Relaxed surfaces of P4Ta16C8Se8Cs (P-6m2)

Miller indices refer to the conventional cell with roughly a = 6.7 Å, c = 17.8 Å. A slab's termination, or an adsorbate's site, needn't be the most stable one. Unless it was free, the lattice is the bulk crystal's, which may come from another functional.

A (0001) slab (16 C, 2 Cs, 8 P, 16 Se and 32 Ta atoms), relaxed in RPBE:
74
Lattice="6.6972 0 0 0 11.5999 0 0 0 34.5258" pbc="T T F"
Cs 0 11.591 8.607
Se 0 3.872 11.434
Se 3.349 3.875 11.434
Se 1.675 6.762 11.433
Se 5.022 6.762 11.433
Se 3.349 9.664 11.428
Se 1.689 0.981 11.452
Se 5.008 0.981 11.452
Se 0 9.644 11.451
Ta 0 1.945 13.245
Ta 3.349 1.953 13.249
Ta 1.677 4.835 13.235
Ta 5.02 4.835 13.235
Ta 0 7.713 13.241
Ta 3.349 7.728 13.233
Ta 1.683 10.627 13.244
Ta 5.014 10.627 13.244
C 0 -0.001 14.369
C 3.349 0.004 14.373
C 1.674 2.905 14.378
C 5.023 2.905 14.378
C 0 5.797 14.376
C 3.349 5.802 14.374
C 1.674 8.696 14.372
C 5.023 8.696 14.372
Ta 1.676 0.967 15.528
Ta 5.021 0.967 15.528
Ta 0 3.87 15.53
Ta 3.349 3.872 15.534
Ta 1.677 6.768 15.533
Ta 5.02 6.768 15.533
Ta 0 9.663 15.528
Ta 3.349 9.665 15.53
P 0 1.932 17.263
P 3.349 1.932 17.262
P 1.674 4.832 17.265
P 5.023 4.832 17.265
P 0 7.732 17.264
P 3.349 7.732 17.263
P 1.674 10.632 17.261
P 5.023 10.632 17.261
Ta 1.672 0.968 18.992
Ta 5.025 0.968 18.992
Ta 0 3.865 18.996
Ta 3.349 3.864 18.998
Ta 1.672 6.767 18.997
Ta 5.025 6.767 18.997
Ta 0 9.672 18.992
Ta 3.349 9.67 18.996
C 1.675 8.705 20.148
C 5.022 8.705 20.148
C 3.349 11.597 20.15
C 0 0.002 20.152
C 1.675 2.896 20.154
C 5.022 2.896 20.154
C 0 5.804 20.153
C 3.349 5.799 20.157
Ta 0 1.928 21.292
Ta 3.349 1.913 21.285
Ta 1.666 4.827 21.282
Ta 5.032 4.827 21.282
Ta 3.349 7.745 21.281
Ta 0 7.753 21.277
Ta 1.672 10.635 21.291
Ta 5.026 10.635 21.291
Se 1.673 0.962 23.093
Se 5.024 0.962 23.093
Se 3.349 3.844 23.075
Se 0 3.864 23.098
Se 1.659 6.781 23.074
Se 5.038 6.781 23.074
Se 0 9.675 23.091
Se 3.349 9.672 23.092
Cs 3.349 5.791 25.919

A (0001) slab with O added as an adsorbate (16 C, 2 Cs, 1 O, 8 P, 16 Se and 32 Ta atoms), relaxed in RPBE with the first 41 atoms held:
75
Lattice="6.6972 0 0 0 11.5999 0 0 0 34.5258" pbc="T T F"
Cs 0 11.591 7.357
Se 1.689 0.981 10.202
Se 5.008 0.981 10.202
Se 0 3.872 10.184
Se 3.349 3.875 10.184
Se 1.675 6.762 10.183
Se 5.022 6.762 10.183
Se 0 9.644 10.201
Se 3.349 9.664 10.178
Ta 0 1.945 11.995
Ta 3.349 1.953 11.999
Ta 1.677 4.835 11.985
Ta 5.02 4.835 11.985
Ta 0 7.713 11.991
Ta 3.349 7.728 11.983
Ta 1.683 10.627 11.994
Ta 5.014 10.627 11.994
C 0 -0.001 13.119
C 3.349 0.004 13.123
C 1.674 2.905 13.128
C 5.023 2.905 13.128
C 0 5.797 13.126
C 3.349 5.802 13.124
C 1.674 8.696 13.122
C 5.023 8.696 13.122
Ta 1.676 0.967 14.278
Ta 5.021 0.967 14.278
Ta 0 3.87 14.28
Ta 3.349 3.872 14.284
Ta 1.677 6.768 14.283
Ta 5.02 6.768 14.283
Ta 0 9.663 14.278
Ta 3.349 9.665 14.28
P 0 1.932 16.013
P 3.349 1.932 16.012
P 1.674 4.832 16.015
P 5.023 4.832 16.015
P 0 7.732 16.014
P 3.349 7.732 16.013
P 1.674 10.632 16.011
P 5.023 10.632 16.011
Ta 1.679 0.967 17.741
Ta 5.018 0.965 17.74
Ta 3.35 3.859 17.743
Ta 1.672 6.777 17.747
Ta 5.025 6.778 17.743
Ta 3.35 9.669 17.744
Ta 6.696 9.67 17.744
Ta 6.696 3.864 17.762
C 0 0.003 18.9
C 1.676 2.893 18.905
C 5.021 2.895 18.906
C 0.001 5.811 18.898
C 3.348 5.799 18.895
C 1.673 8.7 18.901
C 5.024 8.702 18.897
C 3.348 11.592 18.9
Ta 3.349 1.914 20.029
Ta 6.696 1.898 20.046
Ta 1.688 4.843 20.034
Ta 5.01 4.853 20.034
Ta 3.356 7.743 20.035
Ta 6.689 7.743 20.036
Ta 1.675 10.625 20.041
Ta 5.021 10.627 20.041
Se 1.679 0.958 21.846
Se 5.017 0.957 21.846
Se 3.361 3.847 21.82
Se 6.689 3.873 21.787
Se 1.673 6.788 21.833
Se 5.021 6.779 21.845
Se 3.349 9.669 21.843
Se 6.695 9.671 21.843
O 6.69 3.94 23.525
Cs 2.159 4.893 24.931

A (0001) slab with O added as an adsorbate (16 C, 2 Cs, 1 O, 8 P, 16 Se and 32 Ta atoms), relaxed in RPBE with the first 41 atoms held:
75
Lattice="6.6972 0 0 0 11.5999 0 0 0 34.5258" pbc="T T F"
Cs 0 11.591 7.357
Se 1.689 0.981 10.202
Se 5.008 0.981 10.202
Se 0 3.872 10.184
Se 3.349 3.875 10.184
Se 1.675 6.762 10.183
Se 5.022 6.762 10.183
Se 0 9.644 10.201
Se 3.349 9.664 10.178
Ta 0 1.945 11.995
Ta 3.349 1.953 11.999
Ta 1.677 4.835 11.985
Ta 5.02 4.835 11.985
Ta 0 7.713 11.991
Ta 3.349 7.728 11.983
Ta 1.683 10.627 11.994
Ta 5.014 10.627 11.994
C 0 -0.001 13.119
C 3.349 0.004 13.123
C 1.674 2.905 13.128
C 5.023 2.905 13.128
C 0 5.797 13.126
C 3.349 5.802 13.124
C 1.674 8.696 13.122
C 5.023 8.696 13.122
Ta 1.676 0.967 14.278
Ta 5.021 0.967 14.278
Ta 0 3.87 14.28
Ta 3.349 3.872 14.284
Ta 1.677 6.768 14.283
Ta 5.02 6.768 14.283
Ta 0 9.663 14.278
Ta 3.349 9.665 14.28
P 0 1.932 16.013
P 3.349 1.932 16.012
P 1.674 4.832 16.015
P 5.023 4.832 16.015
P 0 7.732 16.014
P 3.349 7.732 16.013
P 1.674 10.632 16.011
P 5.023 10.632 16.011
Ta 1.677 0.967 17.74
Ta 5.02 0.967 17.74
Ta 3.349 3.857 17.745
Ta 1.671 6.777 17.744
Ta 5.026 6.777 17.744
Ta 0 9.67 17.744
Ta 3.349 9.667 17.746
Ta 0 3.864 17.761
C 0 0.012 18.906
C 1.675 2.893 18.907
C 5.022 2.893 18.907
C 0 5.814 18.895
C 3.349 5.795 18.9
C 1.672 8.7 18.898
C 5.025 8.7 18.898
C 3.349 11.587 18.897
Ta 3.349 1.904 20.024
Ta 1.676 4.846 20.034
Ta 5.021 4.846 20.034
Ta 0 7.745 20.037
Ta 3.349 7.742 20.034
Ta 1.674 10.625 20.042
Ta 5.024 10.625 20.042
Ta 0 1.907 20.054
Se 1.68 0.957 21.847
Se 5.017 0.957 21.847
Se 3.349 3.828 21.794
Se 0 3.897 21.827
Se 1.674 6.781 21.839
Se 5.023 6.781 21.839
Se 0 9.67 21.845
Se 3.349 9.669 21.843
O 0 4.081 23.555
Cs 3.349 5.152 24.835
